Relaxed structures from a DFT study of these cases:
- MoCl5 adsorbed on a full inhibitor layer of trichloro(propyl)silane (bound by Si(nPr)Cl3 + H* → SiC3H7Cl2* + HCl; 2.6 per nm²) on amorphous Si3N4 with 4.3 NH2 and 4.3 NH per nm²
- the reaction N-H* + MoCl5 → N-MoCl4* + HCl at a full inhibitor layer of trichloro(propyl)silane (bound by Si(nPr)Cl3 + H* → SiC3H7Cl2* + HCl; 2.6 per nm²) on amorphous Si3N4 with 4.3 NH2 and 4.3 NH per nm²
- the reaction N-[C3H7Cl2Si]* + MoCl5 → N-MoCl4* + [C3H7Cl2Si]Cl at a full inhibitor layer of trichloro(propyl)silane (bound by Si(nPr)Cl3 + H* → SiC3H7Cl2* + HCl; 2.6 per nm²) on amorphous Si3N4 with 4.3 NH2 and 4.3 NH per nm²
- MoCl5 adsorbed on a full inhibitor layer of trichloro(propyl)silane (bound by Si(nPr)Cl3 + H* → SiC3H7Cl2* + HCl; 2.6 per nm²), less one molecule per cell, on amorphous Si3N4 with 4.3 NH2 and 4.3 NH per nm²
- the reaction N-H* + MoCl5 → N-MoCl4* + HCl at a full inhibitor layer of trichloro(propyl)silane (bound by Si(nPr)Cl3 + H* → SiC3H7Cl2* + HCl; 2.6 per nm²), less one molecule per cell, on amorphous Si3N4 with 4.3 NH2 and 4.3 NH per nm²
- the reaction N-[C3H7Cl2Si]* + MoCl5 → N-MoCl4* + [C3H7Cl2Si]Cl at a full inhibitor layer of trichloro(propyl)silane (bound by Si(nPr)Cl3 + H* → SiC3H7Cl2* + HCl; 2.6 per nm²), less one molecule per cell, on amorphous Si3N4 with 4.3 NH2 and 4.3 NH per nm²

They can include metastable forms and reference structures, such as a clean host or a free molecule. Learned potentials proposed many of the starting structures, and made any amorphous part.

A slab (C9Cl11H46MoN46Si34, net moment 1 μB), relaxed in r2SCAN+rVV10 with the first 39 atoms held:
147
Lattice="10.7284 0 0 0.5929 10.8538 0 0 0 27.5" pbc="T T F"
H 2.188 4.547 6
H 5.754 2.33 6.18
H 10.494 4.261 6.169
H 3.997 7.335 6.398
H 6.981 8.052 6.417
H 3.483 2.948 6.589
H 6.258 10.457 6.727
H 5.228 4.859 6.786
Si 1.007 4.577 6.898
H 1.956 8.568 7.009
H 10.335 1.802 7.178
N 3.734 6.919 7.282
Si 5.192 1.868 7.478
N 3.711 2.662 7.536
N 8.811 6.255 7.483
H 2.967 10.382 7.474
N 5.474 0.144 7.553
H 8.732 0.884 7.605
H 11.187 8.916 7.608
N 0.959 6.191 7.706
Si 7.428 7.49 7.714
N 8.138 0.096 7.828
Si 4.791 5.75 7.882
Si 2.231 7.385 7.867
N 10.335 8.554 8.019
N 1.193 3.546 8.275
Si 10.277 6.88 8.401
N 3.258 10.443 8.433
Si 10.619 2.415 8.501
N 6.178 6.616 8.522
Si 6.697 0.455 8.707
N 6.376 2.136 8.839
Si 2.889 3.427 8.774
Si 9.291 9.658 8.783
Si 8.696 4.95 8.914
N 7.897 8.588 8.904
N 9.094 3.269 8.985
N 3.942 4.813 9.137
N 2.371 7.853 9.543
Si 2.274 0.8 9.615
N 0.553 1.148 9.559
Si 3.481 9.253 9.625
Si 7.49 3.032 9.845
N 9.786 5.972 9.793
N 7.267 4.746 9.878
N 3.092 2.266 9.999
N 4.987 8.627 9.992
Si 6.648 8.92 10.048
Si 6.429 6.204 10.228
N 7.104 10.534 10.339
N 9.645 10.543 10.297
Si 3.919 5.089 10.826
N 3.449 10.552 10.801
Si 10.525 0.284 10.884
Si 1.969 7.057 11.094
N 7.027 7.6 11.131
N 5.001 6.292 11.208
N 2.297 5.343 11.275
N 7.763 2.492 11.476
Si 10.022 5.747 11.46
N 0.982 9.679 11.541
Si 8.432 10.343 11.495
Si 3.654 2.459 11.632
N 4.644 3.805 11.645
Si 4.706 7.935 11.626
N 0.385 7.055 11.743
N 10.522 4.121 11.825
N 3.031 8.004 12.114
N 4.748 1.271 12.208
N 10.469 1.352 12.269
Si 9.433 2.786 12.296
N 8.987 8.872 12.329
Si 4.39 10.714 12.267
Si 1.458 4.273 12.418
Si 10.65 8.586 12.358
N 8.696 6.028 12.525
Si 6.446 1.764 12.553
N 2.219 2.702 12.574
H 4.959 4.084 12.571
Si 7.935 7.536 12.576
N 5.25 9.273 12.586
Si 2.156 9.384 12.781
N 7.358 0.359 12.864
Si 1.259 1.416 13.234
H 8.661 5.403 13.325
N 2.928 10.841 13.285
H 5.827 9.179 13.41
N 0.883 8.788 13.829
H 8.088 10.796 13.77
N 9.03 3.232 13.913
N 6.249 2.728 13.978
N 1.566 4.995 13.961
H 6.982 3.436 14.071
H 1.322 5.967 14.087
N 7.203 7.799 14.141
H 9.82 3.648 14.396
H 8.661 2.515 14.527
Cl 4.638 6.126 14.471
H 7.739 8.536 14.601
N 0.808 1.856 14.82
H 1.333 4.455 14.784
H 10.699 1.469 15.229
Cl 5.152 0.175 15.34
H 3.578 3.277 15.319
Si 6.325 6.927 15.327
H 1.539 1.892 15.517
Si 5.686 2.179 15.497
Si 0.514 8.909 15.456
Cl 9.739 10.347 15.724
Cl 7.409 5.33 16.04
Cl 10.282 7.185 16.055
H 2.48 10.147 16.083
C 4.207 3.044 16.19
H 2.674 8.413 16.226
H 5.071 8.679 16.44
C 2.006 9.245 16.494
H 4.535 4.015 16.577
Cl 7.261 2.133 16.836
C 5.789 7.927 16.783
H 3.186 1.274 16.9
H 7.476 9.271 16.968
C 3.409 2.285 17.258
H 2.444 2.784 17.389
Cl 10.51 3.806 17.356
H 5.217 7.237 17.419
Cl 2.395 5.68 17.609
C 6.903 8.587 17.6
H 7.609 7.823 17.94
C 1.876 9.338 18.019
H 1.177 0.655 18.127
H 10.927 10.72 18.217
H 1.309 8.483 18.398
H 5.066 1.677 18.532
H 2.878 9.239 18.451
H 5.65 10.126 18.458
C 1.244 10.633 18.516
C 4.11 2.196 18.607
C 6.347 9.354 18.792
H 4.307 3.194 19.008
Mo 0.751 5.109 19.05
H 3.493 1.66 19.33
Cl 9.55 6.175 19.389
H 7.143 9.843 19.358
H 5.808 8.688 19.469
H 1.281 10.683 19.606
Cl 1.095 3.249 20.24
Cl 1.802 6.368 20.685

A slab (C9Cl11H46MoN46Si34, net moment 1 μB), relaxed in r2SCAN+rVV10 with the first 39 atoms held:
147
Lattice="10.7284 0 0 0.5929 10.8538 0 0 0 27.5" pbc="T T F"
H 2.188 4.547 6
H 5.754 2.33 6.18
H 10.494 4.261 6.169
H 3.997 7.335 6.398
H 6.981 8.052 6.417
H 3.483 2.948 6.589
H 6.258 10.457 6.727
H 5.228 4.859 6.786
Si 1.007 4.577 6.898
H 1.956 8.568 7.009
H 10.335 1.802 7.178
N 3.734 6.919 7.282
Si 5.192 1.868 7.478
N 3.711 2.662 7.536
N 8.811 6.255 7.483
H 2.967 10.382 7.474
N 5.474 0.144 7.553
H 8.732 0.884 7.605
H 11.187 8.916 7.608
N 0.959 6.191 7.706
Si 7.428 7.49 7.714
N 8.138 0.096 7.828
Si 4.791 5.75 7.882
Si 2.231 7.385 7.867
N 10.335 8.554 8.019
N 1.193 3.546 8.275
Si 10.277 6.88 8.401
N 3.258 10.443 8.433
Si 10.619 2.415 8.501
N 6.178 6.616 8.522
Si 6.697 0.455 8.707
N 6.376 2.136 8.839
Si 2.889 3.427 8.774
Si 9.291 9.658 8.783
Si 8.696 4.95 8.914
N 7.897 8.588 8.904
N 9.094 3.269 8.985
N 3.942 4.813 9.137
N 2.371 7.853 9.543
Si 2.274 0.799 9.615
N 0.553 1.149 9.559
Si 3.482 9.254 9.625
Si 7.49 3.032 9.847
N 9.786 5.971 9.793
N 7.267 4.746 9.877
N 3.093 2.265 9.997
N 4.987 8.626 9.99
Si 6.647 8.92 10.048
Si 6.429 6.204 10.228
N 7.103 10.534 10.34
N 9.643 10.544 10.297
Si 3.92 5.089 10.826
N 3.451 10.553 10.8
Si 10.523 0.285 10.883
Si 1.97 7.056 11.093
N 7.028 7.601 11.13
N 5.003 6.291 11.21
N 2.297 5.342 11.273
N 7.762 2.493 11.479
Si 10.021 5.747 11.46
N 0.983 9.68 11.535
Si 8.431 10.341 11.496
Si 3.654 2.459 11.63
N 4.644 3.806 11.645
Si 4.707 7.936 11.625
N 0.386 7.054 11.742
N 10.521 4.121 11.826
N 3.032 8.005 12.11
N 4.748 1.271 12.204
N 10.468 1.351 12.27
Si 9.432 2.786 12.297
N 8.989 8.871 12.329
Si 4.39 10.715 12.266
Si 1.459 4.272 12.417
Si 10.653 8.585 12.353
N 8.695 6.028 12.524
Si 6.444 1.762 12.555
N 2.219 2.702 12.571
H 4.956 4.084 12.573
Si 7.935 7.536 12.577
N 5.25 9.274 12.584
Si 2.158 9.386 12.774
N 7.348 0.351 12.865
Si 1.26 1.417 13.233
H 8.661 5.404 13.326
N 2.928 10.842 13.282
H 5.833 9.184 13.403
N 0.888 8.789 13.821
H 8.129 10.822 13.779
N 9.029 3.23 13.914
N 6.243 2.722 13.981
N 1.57 4.995 13.96
H 6.97 3.434 14.077
H 1.321 5.966 14.084
N 7.2 7.804 14.138
H 9.819 3.643 14.4
H 8.653 2.517 14.527
Cl 4.604 6.183 14.51
H 7.731 8.547 14.593
N 0.816 1.866 14.817
H 1.328 4.455 14.781
H 10.713 1.472 15.235
Cl 5.113 0.182 15.35
H 3.564 3.283 15.313
Si 6.327 6.94 15.334
Si 0.517 8.888 15.446
H 1.552 1.909 15.509
Si 5.668 2.18 15.5
Cl 9.798 10.37 15.774
Cl 7.391 5.307 16.001
Cl 10.245 7.167 15.989
H 2.502 10.065 16.134
C 4.196 3.065 16.186
H 2.622 8.341 16.44
H 5.139 8.689 16.547
H 4.53 4.042 16.55
C 1.956 9.208 16.551
Cl 7.243 2.121 16.839
C 5.885 7.936 16.824
H 3.16 1.319 16.942
H 7.571 9.286 16.85
C 3.4 2.335 17.277
H 2.442 2.849 17.406
Cl 10.506 3.809 17.356
H 5.374 7.242 17.504
C 7.076 8.589 17.531
Cl 2.353 5.735 17.656
H 7.819 7.825 17.775
C 1.622 9.437 18.028
H 1.031 10.353 18.127
H 0.988 8.624 18.398
H 3.531 10.327 18.532
H 5.052 1.712 18.551
C 4.116 2.269 18.619
H 5.964 10.139 18.554
C 6.671 9.341 18.791
H 3.437 8.594 18.854
C 2.874 9.529 18.888
H 4.356 3.273 18.979
Mo 0.695 5.133 19.067
H 7.54 9.795 19.272
H 3.492 1.784 19.37
Cl 9.47 6.169 19.358
H 6.191 8.675 19.512
H 2.628 9.73 19.932
Cl 1.048 3.28 20.267
Cl 1.687 6.417 20.719

A slab (C9Cl6H46N46Si34), relaxed in r2SCAN+rVV10 with the first 39 atoms held:
141
Lattice="10.7284 0 0 0.5929 10.8538 0 0 0 27.5" pbc="T T F"
H 2.188 4.547 6
H 5.754 2.33 6.18
H 10.494 4.261 6.169
H 3.997 7.335 6.398
H 6.981 8.052 6.417
H 3.483 2.948 6.589
H 6.258 10.457 6.727
H 5.228 4.859 6.786
Si 1.007 4.577 6.898
H 1.956 8.568 7.009
H 10.335 1.802 7.178
N 3.734 6.919 7.282
Si 5.192 1.868 7.478
N 3.711 2.662 7.536
N 8.811 6.255 7.483
H 2.967 10.382 7.474
N 5.474 0.144 7.553
H 8.732 0.884 7.605
H 11.187 8.916 7.608
N 0.959 6.191 7.706
Si 7.428 7.49 7.714
N 8.138 0.096 7.828
Si 4.791 5.75 7.882
Si 2.231 7.385 7.867
N 10.335 8.554 8.019
N 1.193 3.546 8.275
Si 10.277 6.88 8.401
N 3.258 10.443 8.433
Si 10.619 2.415 8.501
N 6.178 6.616 8.522
Si 6.697 0.455 8.707
N 6.376 2.136 8.839
Si 2.889 3.427 8.774
Si 9.291 9.658 8.783
Si 8.696 4.95 8.914
N 7.897 8.588 8.904
N 9.094 3.269 8.985
N 3.942 4.813 9.137
N 2.371 7.853 9.543
Si 2.271 0.797 9.616
N 0.549 1.148 9.56
Si 3.487 9.259 9.63
Si 7.489 3.034 9.844
N 9.788 5.97 9.794
N 7.274 4.745 9.889
N 3.089 2.265 9.997
N 4.984 8.63 10
Si 6.639 8.922 10.043
Si 6.426 6.205 10.22
N 7.103 10.535 10.341
N 9.645 10.542 10.299
Si 3.924 5.089 10.824
N 3.426 10.557 10.809
Si 10.526 0.279 10.882
Si 1.971 7.055 11.088
N 7.026 7.603 11.131
N 5.008 6.286 11.22
N 2.298 5.338 11.268
N 7.759 2.483 11.476
Si 10.019 5.746 11.458
Si 8.43 10.342 11.494
Si 3.651 2.455 11.626
N 4.642 3.8 11.645
Si 4.711 7.937 11.618
N 0.974 9.676 11.551
N 0.387 7.049 11.744
N 10.516 4.119 11.831
N 3.033 7.999 12.111
N 4.741 1.268 12.213
N 10.468 1.349 12.269
Si 9.426 2.778 12.287
N 8.99 8.874 12.336
Si 4.379 10.71 12.265
Si 1.459 4.269 12.403
Si 10.651 8.576 12.36
Si 6.437 1.756 12.55
N 8.699 6.032 12.53
N 2.216 2.698 12.57
H 4.957 4.081 12.569
Si 7.936 7.539 12.569
N 5.242 9.274 12.596
Si 2.161 9.379 12.773
N 7.353 0.355 12.871
Si 1.258 1.412 13.229
H 8.663 5.407 13.331
N 2.921 10.836 13.302
H 5.81 9.188 13.426
N 0.895 8.761 13.832
H 8.068 10.782 13.776
N 9.019 3.207 13.912
N 6.24 2.724 13.98
N 1.585 4.992 13.952
H 6.989 3.415 14.076
H 1.317 5.96 14.069
N 7.226 7.816 14.147
H 9.826 3.591 14.392
H 8.659 2.465 14.503
Cl 4.617 6.241 14.527
H 7.776 8.551 14.589
N 0.807 1.88 14.823
H 1.313 4.441 14.754
H 10.731 1.414 15.223
H 3.59 3.414 15.254
Si 6.354 6.964 15.342
Cl 5 0.247 15.395
H 1.567 1.846 15.492
Si 5.632 2.222 15.493
Si 0.592 8.865 15.465
Cl 9.845 10.316 15.823
Cl 7.404 5.315 16.003
H 2.627 10.051 16.007
C 4.2 3.2 16.144
Cl 10.427 7.13 16.155
H 4.585 4.173 16.465
H 2.706 8.357 16.462
C 2.067 9.25 16.508
H 5.2 8.72 16.567
C 5.939 7.96 16.843
H 7.655 9.266 16.829
H 3.001 1.586 16.95
Cl 7.192 2.114 16.863
C 3.338 2.585 17.253
H 2.435 3.197 17.363
H 5.427 7.274 17.53
C 7.143 8.607 17.533
H 7.868 7.835 17.809
C 1.769 9.617 17.965
H 1.198 10.55 17.992
H 1.125 8.854 18.414
H 3.701 10.519 18.355
H 6.073 10.227 18.487
H 4.885 1.792 18.562
C 4.039 2.481 18.601
H 3.597 8.825 18.82
C 6.757 9.421 18.76
C 3.04 9.764 18.789
H 4.425 3.454 18.915
H 7.637 9.872 19.222
H 3.353 2.125 19.371
H 6.259 8.8 19.509
H 2.822 10.06 19.817

A slab (C9Cl6H46N46Si34), relaxed in r2SCAN+rVV10 with the first 39 atoms held:
141
Lattice="10.7284 0 0 0.5929 10.8538 0 0 0 27.5" pbc="T T F"
H 2.188 4.547 6
H 5.754 2.33 6.18
H 10.494 4.261 6.169
H 3.997 7.335 6.398
H 6.981 8.052 6.417
H 3.483 2.948 6.589
H 6.258 10.457 6.727
H 5.228 4.859 6.786
Si 1.007 4.577 6.898
H 1.956 8.568 7.009
H 10.335 1.802 7.178
N 3.734 6.919 7.282
Si 5.192 1.868 7.478
N 3.711 2.662 7.536
N 8.811 6.255 7.483
H 2.967 10.382 7.474
N 5.474 0.144 7.553
H 8.732 0.884 7.605
H 11.187 8.916 7.608
N 0.959 6.191 7.706
Si 7.428 7.49 7.714
N 8.138 0.096 7.828
Si 4.791 5.75 7.882
Si 2.231 7.385 7.867
N 10.335 8.554 8.019
N 1.193 3.546 8.275
Si 10.277 6.88 8.401
N 3.258 10.443 8.433
Si 10.619 2.415 8.501
N 6.178 6.616 8.522
Si 6.697 0.455 8.707
N 6.376 2.136 8.839
Si 2.889 3.427 8.774
Si 9.291 9.658 8.783
Si 8.696 4.95 8.914
N 7.897 8.588 8.904
N 9.094 3.269 8.985
N 3.942 4.813 9.137
N 2.371 7.853 9.543
Si 2.272 0.798 9.616
N 0.552 1.147 9.557
Si 3.488 9.257 9.629
Si 7.491 3.034 9.847
N 9.781 5.981 9.792
N 7.274 4.745 9.89
N 3.084 2.269 10.005
N 4.982 8.621 9.995
Si 6.635 8.921 10.04
Si 6.426 6.204 10.22
N 7.104 10.535 10.34
N 9.65 10.543 10.294
Si 3.924 5.083 10.826
N 3.435 10.558 10.804
Si 10.529 0.28 10.881
Si 1.977 7.047 11.092
N 7.021 7.605 11.131
N 5.01 6.279 11.229
N 2.3 5.327 11.277
Si 10.016 5.752 11.449
N 7.763 2.491 11.484
Si 8.435 10.33 11.485
Si 3.641 2.452 11.638
Si 4.715 7.934 11.619
N 0.983 9.679 11.558
N 4.636 3.795 11.653
N 10.507 4.123 11.793
N 0.394 7.041 11.753
N 3.035 7.994 12.116
N 4.742 1.268 12.218
N 10.466 1.356 12.26
Si 9.433 2.785 12.283
N 9.005 8.866 12.308
Si 4.385 10.705 12.259
Si 1.428 4.25 12.397
Si 10.66 8.575 12.358
Si 6.445 1.741 12.543
N 8.698 6.033 12.526
N 2.205 2.693 12.594
H 4.973 4.079 12.567
Si 7.944 7.544 12.56
N 5.24 9.27 12.593
Si 2.164 9.372 12.786
N 7.318 0.311 12.861
Si 1.25 1.377 13.25
H 8.666 5.41 13.327
N 2.939 10.827 13.299
H 5.876 9.213 13.374
H 7.649 0.035 13.772
N 0.882 8.77 13.842
N 9.1 3.238 13.916
N 6.277 2.686 13.987
N 1.314 4.882 13.989
H 6.986 3.413 14.085
H 1.045 5.847 14.126
N 7.26 7.864 14.137
H 9.891 3.717 14.346
H 7.778 8.65 14.527
H 8.703 2.573 14.566
H 2.015 4.616 14.664
Cl 4.588 6.471 14.657
N 0.812 1.599 14.878
H 3.369 3.007 15.113
H 10.591 1.704 15.187
Cl 5.025 0.208 15.396
Si 6.438 7.043 15.38
Si 5.572 2.205 15.464
Si 0.567 8.863 15.478
H 1.401 1.196 15.589
H 4.338 4.212 15.937
Cl 7.413 5.297 15.865
H 2.714 9.918 15.877
Cl 9.709 10.188 15.869
C 4.068 3.151 15.951
Cl 10.505 7.084 16.2
C 2.063 9.283 16.491
H 2.598 8.33 16.602
H 1.433 3.565 16.757
H 5.353 8.681 16.783
C 6.249 8.064 16.917
H 7.095 8.761 16.943
Cl 6.991 2.223 16.976
H 3.088 1.741 17.258
C 3.392 2.793 17.275
C 2.18 3.677 17.548
H 2.469 4.731 17.585
H 5.075 5.521 17.634
H 0.806 0.06 17.735
C 1.825 9.913 17.865
H 4.114 2.885 18.093
H 4.034 6.864 18.102
H 3.896 10.512 18.136
C 6.158 7.304 18.248
C 4.972 6.352 18.335
H 7.085 6.749 18.414
H 1.072 9.34 18.415
H 1.707 3.426 18.5
C 3.106 9.994 18.687
H 3.476 8.995 18.927
H 6.092 8.042 19.053
H 4.882 5.926 19.335
H 2.947 10.526 19.628

A slab (C9Cl11H46MoN46Si34, net moment 1 μB), relaxed in r2SCAN+rVV10 with the first 39 atoms held:
147
Lattice="10.7284 0 0 0.5929 10.8538 0 0 0 27.5" pbc="T T F"
H 2.188 4.547 6
H 5.754 2.33 6.18
H 10.494 4.261 6.169
H 3.997 7.335 6.398
H 6.981 8.052 6.417
H 3.483 2.948 6.589
H 6.258 10.457 6.727
H 5.228 4.859 6.786
Si 1.007 4.577 6.898
H 1.956 8.568 7.009
H 10.335 1.802 7.178
N 3.734 6.919 7.282
Si 5.192 1.868 7.478
N 3.711 2.662 7.536
N 8.811 6.255 7.483
H 2.967 10.382 7.474
N 5.474 0.144 7.553
H 8.732 0.884 7.605
H 11.187 8.916 7.608
N 0.959 6.191 7.706
Si 7.428 7.49 7.714
N 8.138 0.096 7.828
Si 4.791 5.75 7.882
Si 2.231 7.385 7.867
N 10.335 8.554 8.019
N 1.193 3.546 8.275
Si 10.277 6.88 8.401
N 3.258 10.443 8.433
Si 10.619 2.415 8.501
N 6.178 6.616 8.522
Si 6.697 0.455 8.707
N 6.376 2.136 8.839
Si 2.889 3.427 8.774
Si 9.291 9.658 8.783
Si 8.696 4.95 8.914
N 7.897 8.588 8.904
N 9.094 3.269 8.985
N 3.942 4.813 9.137
N 2.371 7.853 9.543
Si 2.283 0.798 9.608
N 0.567 1.162 9.553
Si 3.489 9.259 9.641
N 9.773 5.988 9.794
Si 7.475 3.036 9.858
N 7.277 4.751 9.897
N 3.132 2.246 9.964
N 4.996 8.653 10.024
Si 6.652 8.925 10.053
Si 6.434 6.214 10.23
N 7.104 10.541 10.345
N 9.639 10.58 10.271
Si 10.52 0.29 10.848
Si 3.938 5.067 10.828
N 3.447 10.572 10.814
Si 1.995 7.042 11.094
N 5.005 6.279 11.208
N 6.991 7.624 11.179
N 2.322 5.321 11.328
N 7.736 2.501 11.504
Si 10.008 5.783 11.458
N 0.997 9.692 11.493
Si 8.438 10.352 11.479
Si 3.675 2.425 11.589
N 4.668 3.767 11.625
Si 4.749 7.939 11.625
N 0.412 7.045 11.734
N 10.508 4.142 11.781
N 3.057 8 12.088
N 4.763 1.265 12.233
N 10.427 1.357 12.238
N 9.028 8.873 12.233
Si 9.401 2.811 12.258
Si 10.68 8.589 12.315
Si 4.396 10.714 12.278
N 2.161 2.65 12.431
Si 1.423 4.212 12.361
Si 6.459 1.741 12.64
H 4.881 4.056 12.577
N 8.717 6.082 12.558
Si 7.954 7.59 12.621
N 5.233 9.268 12.666
Si 2.181 9.381 12.723
N 7.333 0.299 12.886
Si 1.24 1.381 13.14
H 8.592 5.375 13.278
N 2.912 10.845 13.297
H 5.269 9.072 13.661
H 7.785 0.067 13.76
N 9.085 3.345 13.837
N 0.935 8.777 13.763
Cl 4.459 5.721 14.04
H 6.533 3.617 14.081
N 1.378 4.647 14.092
N 6.367 2.617 14.154
N 7.349 8.008 14.197
H 7.283 9.028 14.181
H 9.788 3.91 14.289
H 1.252 5.651 14.255
H 8.496 2.884 14.508
N 0.726 1.792 14.806
H 10.437 1.82 14.883
Cl 3.48 2.583 15.018
H 3.922 5.623 15.236
Si 0.598 8.794 15.391
H 1.05 1.084 15.466
Cl 5.531 0.156 15.712
Cl 7.32 5.439 15.733
Cl 9.847 10.2 15.669
Si 6.233 2.1 15.804
Mo 1.6 3.618 15.771
Si 7.001 7.471 15.784
Cl 10.457 6.997 15.868
Cl 5.014 7.954 16.173
H 2.622 9.919 16.184
Cl 8.131 1.9 16.633
H 2.565 8.209 16.56
C 1.967 9.126 16.57
Cl 10.306 4.074 16.695
Cl 2.704 5.375 16.854
H 4.639 3.661 17.007
H 8.797 8.486 17.139
C 5.515 3.062 17.237
C 7.791 8.137 17.34
H 6.306 3.753 17.538
H 7.207 9.02 17.62
Cl 1.842 2.156 17.693
C 1.537 9.431 18.009
H 1.008 10.387 18.038
H 4.411 1.436 18.141
H 8.429 6.271 18.233
H 5.916 6.12 18.32
C 5.211 2.125 18.418
H 0.829 8.667 18.351
C 7.837 7.147 18.517
H 6.094 1.52 18.648
H 3.454 10.23 18.613
C 2.737 9.476 18.946
H 3.249 8.511 18.967
C 6.479 6.706 19.05
H 5.864 7.568 19.318
H 8.392 7.634 19.325
H 3.906 3.517 19.436
C 4.796 2.923 19.647
H 6.601 6.088 19.941
H 5.594 3.601 19.96
H 2.436 9.725 19.965
H 4.567 2.26 20.484

A slab (C9Cl10H45MoN46Si34, net moment 1 μB), relaxed in r2SCAN+rVV10 with the first 39 atoms held:
145
Lattice="10.7284 0 0 0.5929 10.8538 0 0 0 27.5" pbc="T T F"
H 2.188 4.547 6
H 5.754 2.33 6.18
H 10.494 4.261 6.169
H 3.997 7.335 6.398
H 6.981 8.052 6.417
H 3.483 2.948 6.589
H 6.258 10.457 6.727
H 5.228 4.859 6.786
Si 1.007 4.577 6.898
H 1.956 8.568 7.009
H 10.335 1.802 7.178
N 3.734 6.919 7.282
Si 5.192 1.868 7.478
N 3.711 2.662 7.536
N 8.811 6.255 7.483
H 2.967 10.382 7.474
N 5.474 0.144 7.553
H 8.732 0.884 7.605
H 11.187 8.916 7.608
N 0.959 6.191 7.706
Si 7.428 7.49 7.714
N 8.138 0.096 7.828
Si 4.791 5.75 7.882
Si 2.231 7.385 7.867
N 10.335 8.554 8.019
N 1.193 3.546 8.275
Si 10.277 6.88 8.401
N 3.258 10.443 8.433
Si 10.619 2.415 8.501
N 6.178 6.616 8.522
Si 6.697 0.455 8.707
N 6.376 2.136 8.839
Si 2.889 3.427 8.774
Si 9.291 9.658 8.783
Si 8.696 4.95 8.914
N 7.897 8.588 8.904
N 9.094 3.269 8.985
N 3.942 4.813 9.137
N 2.371 7.853 9.543
Si 2.288 0.799 9.612
N 0.567 1.16 9.56
Si 3.491 9.259 9.637
N 9.782 5.983 9.788
Si 7.479 3.034 9.856
N 7.277 4.75 9.895
N 3.136 2.252 9.969
N 4.988 8.627 9.991
Si 6.636 8.932 10.037
Si 6.428 6.211 10.225
N 7.107 10.54 10.339
N 9.647 10.56 10.28
Si 3.943 5.077 10.835
N 3.448 10.568 10.813
Si 10.528 0.278 10.859
Si 1.997 7.056 11.1
N 5.013 6.281 11.23
N 6.992 7.627 11.152
N 2.327 5.333 11.347
Si 10.016 5.769 11.444
N 7.747 2.492 11.497
N 0.997 9.683 11.524
Si 8.438 10.339 11.48
Si 3.684 2.439 11.597
N 4.667 3.789 11.648
Si 4.753 7.944 11.625
N 0.412 7.036 11.745
N 10.504 4.129 11.772
N 3.063 8.01 12.097
N 4.76 1.273 12.23
N 10.439 1.349 12.248
Si 9.405 2.791 12.261
Si 1.416 4.207 12.341
Si 10.684 8.578 12.339
N 9.031 8.864 12.262
Si 4.393 10.721 12.28
N 2.168 2.663 12.427
N 8.706 6.053 12.516
Si 6.454 1.739 12.625
H 4.91 4.072 12.595
Si 7.957 7.568 12.565
N 5.235 9.288 12.616
Si 2.181 9.38 12.757
N 7.319 0.288 12.874
Si 1.255 1.398 13.147
N 2.319 0 13.301
H 8.592 5.377 13.266
H 5.903 9.244 13.373
H 7.724 0.048 13.769
N 0.932 8.755 13.793
N 9.084 3.294 13.855
N 6.365 2.632 14.104
H 6.855 3.521 14.074
N 1.26 4.625 14.085
N 7.306 7.926 14.132
H 9.804 3.834 14.312
H 0.746 5.493 14.3
H 8.606 2.724 14.537
H 7.859 8.696 14.506
N 0.832 1.858 14.811
Cl 3.711 3.366 14.835
Cl 4.599 6.715 14.772
H 10.554 1.846 14.972
Si 6.503 7.134 15.414
Si 0.641 8.686 15.434
Cl 5.144 0.254 15.524
H 1.234 1.176 15.452
Si 6.066 2.098 15.731
Cl 7.387 5.294 15.719
Mo 1.615 3.795 15.789
Cl 10.361 6.946 15.882
Cl 9.901 10.065 15.867
H 2.688 9.802 16.049
Cl 7.985 1.717 16.479
H 2.736 8.104 16.477
C 2.102 8.997 16.516
H 7.325 8.903 16.814
Cl 10.305 3.952 16.865
C 6.576 8.121 16.986
H 5.621 8.645 17.102
H 4.561 3.493 17.204
Cl 2.468 5.424 17.155
Cl 2.212 2.085 17.346
C 5.49 2.943 17.306
H 6.275 3.665 17.542
H 5.504 5.723 17.956
C 1.773 9.355 17.969
H 1.175 10.27 17.991
H 7.833 6.779 18.125
H 4.632 1.188 18.238
C 6.914 7.354 18.271
H 1.154 8.567 18.411
H 3.672 10.315 18.356
C 5.376 1.951 18.474
H 6.326 1.43 18.624
C 5.791 6.436 18.731
C 3.031 9.55 18.801
H 3.605 8.623 18.858
H 4.897 7.007 18.987
H 7.133 8.084 19.055
H 4.032 3.206 19.618
H 6.084 5.866 19.614
C 4.976 2.673 19.754
H 2.794 9.861 19.82
H 5.735 3.402 20.045
H 4.852 1.969 20.579
